Relaxed point defects in PbBeCdZn4In8Se20 (P1)

Each is one defect in a periodic cell, named by the atoms that it adds and removes. Nearby atoms may have rearranged, and its site needn't be the most stable one. Unless it was free, the lattice is the bulk crystal's, which may come from another functional.

One interstitial Ag atom (AgBe2Cd2In16Pb2Se40Zn8, net moment 1 μB), relaxed in r2SCAN+rVV10 with the lattice free:
71
Lattice="0.01 0.0149 -11.6231 -12.7479 0.0007 0.0115 -12.7386 12.7703 -11.6285" pbc="T T T"
Se -14.808 12.335 -21.67
In -13.984 10.241 -20.293
In -19.083 12.689 -20.3
Se -19.581 8.649 -19.109
Se -16.053 9.39 -18.984
Se -21.233 12.08 -18.993
Se -12.021 11.14 -18.84
Zn -15.242 7.628 -17.45
In -11.428 9.005 -17.454
Zn -20.344 10.326 -17.475
Pb -19.084 6.526 -17.354
In -16.535 11.426 -17.43
Be -12.778 12.773 -17.424
Se -22.087 9.426 -15.961
Se -14.391 11.989 -16.023
Se -13.478 8.5 -15.942
Se -18.588 11.043 -15.949
Se -16.87 6.872 -15.83
Se -8.543 5.949 -15.737
In -22.93 11.459 -14.594
In -7.65 3.864 -14.496
In -12.798 6.434 -14.528
Cd -17.788 8.972 -14.509
Se -13.204 2.108 -13.194
Se -9.713 3.013 -13.156
Se -10.705 7.185 -13.177
Se -12.272 10.646 -13.223
Se -20.868 12.183 -13.202
Se -14.847 5.661 -13.136
Se -15.699 9.794 -13.12
Se -5.667 4.744 -13.035
Se -19.782 8.031 -13.041
Zn -8.969 1.184 -11.711
In -4.985 2.622 -11.703
In -10.248 5.092 -11.685
Be -19.078 6.444 -11.661
In -20.393 10.11 -11.661
Zn -13.965 3.928 -11.64
In -15.347 7.746 -11.629
Zn -11.499 8.896 -11.613
Zn -16.567 11.484 -11.636
Pb -25.46 12.758 -11.627
Se -7.061 1.853 -10.288
Se -8.11 5.865 -10.344
Se -17.447 7.077 -10.202
Se -10.634 0.464 -10.07
Se -15.705 3.027 -10.133
Se -12.227 4.668 -10.117
Se -13.272 8.164 -10.071
Se -22.496 9.791 -10.134
Se -18.334 10.671 -10.136
In -16.449 5.128 -8.796
Cd -11.647 2.527 -8.717
Ag -7.697 3.867 -8.75
In -8.941 7.774 -8.731
Se -4.268 0.721 -7.356
Se -5.609 4.269 -7.254
Se -14.416 5.827 -7.338
Se -10.956 6.917 -7.335
Se -9.654 3.347 -7.159
Se -13.535 1.607 -7.144
In -8.977 1.299 -5.758
In -14.059 3.74 -5.797
Zn -5.045 2.402 -5.743
Zn -10.254 5.195 -5.69
Se -11.107 0.675 -4.373
Se -6.904 1.77 -4.25
Se -3.351 3.315 -4.227
Se -12.048 4.33 -4.237
In -2.518 1.209 -2.979
Se -4.57 0.507 -1.547
